Relaxed structures: P42/nmc HfO2(100) on I-42d CuAlS2(110)

2 cells of HfO2(100) on 1 of CuAlS2(110), with [01-1] along [1-11]; the film is strained by +4.7% and +1.4% in the plane and −2.6% along its normal. The learned potential PET-MAD placed the film on the substrate, for up to three pairs of terminations. DFT then relaxed up to 6 Å on each side of the interface, with the rest of the substrate held and the rest of the film rigid, and the same atoms of each slab alone.

The interface (10 Al, 10 Cu, 22 Hf, 44 O and 20 S atoms), relaxed in r2SCAN+rVV10:
106
Lattice="6.4192 0 0 -2.0808 6.0726 0 0 0 50.4" pbc="T T F"
S -0.998 5.329 6.848
S 3.221 2.352 7.221
Cu 2.865 0.174 7.759
Al 5.089 3.421 7.77
Cu -1.885 5.835 8.869
S 0.036 2.184 9.03
Al 2.129 3.019 9.051
S 2.254 5.283 9.121
Al 3.233 0.011 10.917
S 3.211 2.269 10.916
Cu 5.379 3.022 10.876
S -0.983 5.323 10.945
Al 0 0 12.789
S 0.008 2.257 12.813
Cu 2.169 3.036 12.789
S 2.205 5.333 12.764
S -1.033 5.293 14.63
Cu 3.21 0 14.655
S 3.246 2.297 14.679
Al -1.04 3.036 14.655
Cu 0 0 16.52
S 0.036 2.297 16.496
Al 2.169 3.036 16.52
S 2.177 5.293 16.545
Al 3.21 0 18.386
S 3.217 2.257 18.362
Cu -1.04 3.036 18.386
S -1.004 5.333 18.411
Al 0.007 0.008 20.24
S 0.014 2.26 20.244
S 2.224 5.314 20.223
Cu 2.204 2.998 20.338
Al 5.303 3.015 22.045
S -0.923 5.275 22.019
Cu 3.323 0.074 22.12
S 3.183 2.34 22.315
Cu 6.139 0.105 23.419
S 0.058 2.269 23.812
S 2.186 5.226 24.017
Al 2.276 2.992 24.46
O 3.609 2.24 25.508
O 1.351 3.155 26.015
Hf 3.48 0.231 26.138
O -0.481 5.148 26.148
Hf -0.744 3.024 26.216
O 5.495 0.864 26.524
O 4.276 3.881 27.71
O 1.971 5.221 27.723
Hf -1.69 5.976 27.714
O 2.219 0.989 27.761
Hf 2.287 3.1 27.841
O 0.139 2.618 28.014
O 5.762 0.434 29.488
O -0.542 5.129 29.533
Hf 1.397 6.033 29.548
O 3.694 2.079 29.59
Hf -0.926 3.067 29.632
O 1.659 3.734 29.644
O 2.121 0.923 31.313
O 0.017 2.433 31.311
Hf 2.423 2.999 31.311
O 4.29 3.959 31.313
O 2.186 5.469 31.311
Hf -1.827 6.035 31.311
Hf 3.405 0.001 33.047
O 5.816 0.574 33.048
O 3.708 2.078 33.049
Hf -0.845 3.037 33.047
O 1.566 3.61 33.048
O -0.543 5.114 33.049
O 2.121 0.923 34.785
O 0.017 2.433 34.783
Hf 2.423 2.999 34.783
O 4.29 3.959 34.785
O 2.186 5.469 34.783
Hf -1.827 6.035 34.783
Hf 3.405 0.001 36.52
O 5.816 0.574 36.52
O 3.708 2.078 36.521
Hf -0.845 3.037 36.52
O 1.566 3.61 36.52
O -0.543 5.114 36.521
O 2.121 0.923 38.257
O 0.017 2.433 38.255
Hf 2.423 2.999 38.256
O 4.29 3.959 38.257
O 2.186 5.469 38.255
Hf -1.827 6.035 38.256
O 3.724 2.023 39.861
Hf -0.932 3.012 39.888
O -0.526 5.06 39.861
Hf 1.237 6.049 39.888
O 5.902 0.626 40.043
O 1.652 3.662 40.043
O 1.92 1.07 41.803
O -0.124 2.59 41.754
O 4.089 4.106 41.803
O 2.045 5.626 41.754
Hf 6.328 0.228 42.048
Hf 2.078 3.264 42.048
Hf 3.064 0.263 43.265
Hf 5.233 3.299 43.265
O 5.261 1.038 43.538
O 1.011 4.074 43.538
O 3.267 2.405 43.561
O -0.983 5.442 43.561

The strained slab of P42/nmc HfO2(100) alone (22 Hf and 44 O atoms), relaxed in r2SCAN+rVV10:
66
Lattice="6.4192 0 0 -2.0808 6.0726 0 0 0 30.72" pbc="T T F"
O 5.866 1.013 6.624
O 3.478 1.998 6.636
O 1.616 4.05 6.62
O -0.772 5.034 6.637
Hf 5.295 2.969 6.883
Hf 1.046 6.005 6.883
Hf 2.213 2.964 8.182
Hf -2.035 5.999 8.184
O 1.957 0.832 8.358
O 0.058 2.733 8.435
O 4.126 3.867 8.358
O 2.227 5.766 8.435
O 6.027 0.688 10.074
O 1.776 3.723 10.075
O 3.697 1.959 10.209
Hf -0.947 2.918 10.213
O -0.555 4.996 10.207
Hf 1.222 5.954 10.213
O 2.15 0.901 11.866
O 0.046 2.412 11.863
Hf 2.451 2.977 11.864
O 4.319 3.938 11.866
O 2.215 5.448 11.863
Hf -1.799 6.013 11.864
O 5.844 0.552 13.6
O 3.736 2.056 13.602
Hf -0.816 3.015 13.6
O 1.594 3.588 13.6
O -0.514 5.093 13.602
Hf 1.353 6.052 13.6
O 2.15 0.901 15.338
O 0.046 2.412 15.336
Hf 2.451 2.977 15.336
O 4.319 3.938 15.338
O 2.215 5.448 15.336
Hf -1.799 6.013 15.336
O 5.844 0.552 17.073
O 3.736 2.056 17.074
Hf -0.816 3.015 17.072
O 1.594 3.588 17.073
O -0.514 5.093 17.074
Hf 1.353 6.052 17.072
O 2.15 0.901 18.81
O 0.046 2.412 18.808
Hf 2.451 2.977 18.808
O 4.319 3.938 18.81
O 2.215 5.448 18.808
Hf -1.799 6.013 18.808
O 3.752 2.002 20.414
Hf -0.904 2.991 20.44
O -0.498 5.038 20.414
Hf 1.265 6.027 20.44
O 5.931 0.604 20.596
O 1.681 3.64 20.596
O -0.095 2.568 22.307
O 2.074 5.604 22.307
O 1.949 1.048 22.355
O 4.118 4.085 22.355
Hf -0.063 0.207 22.601
Hf 2.107 3.243 22.601
Hf 3.092 0.241 23.818
Hf 5.261 3.278 23.818
O 5.29 1.016 24.09
O 3.295 2.384 24.114
O 1.04 4.053 24.09
O -0.955 5.42 24.114
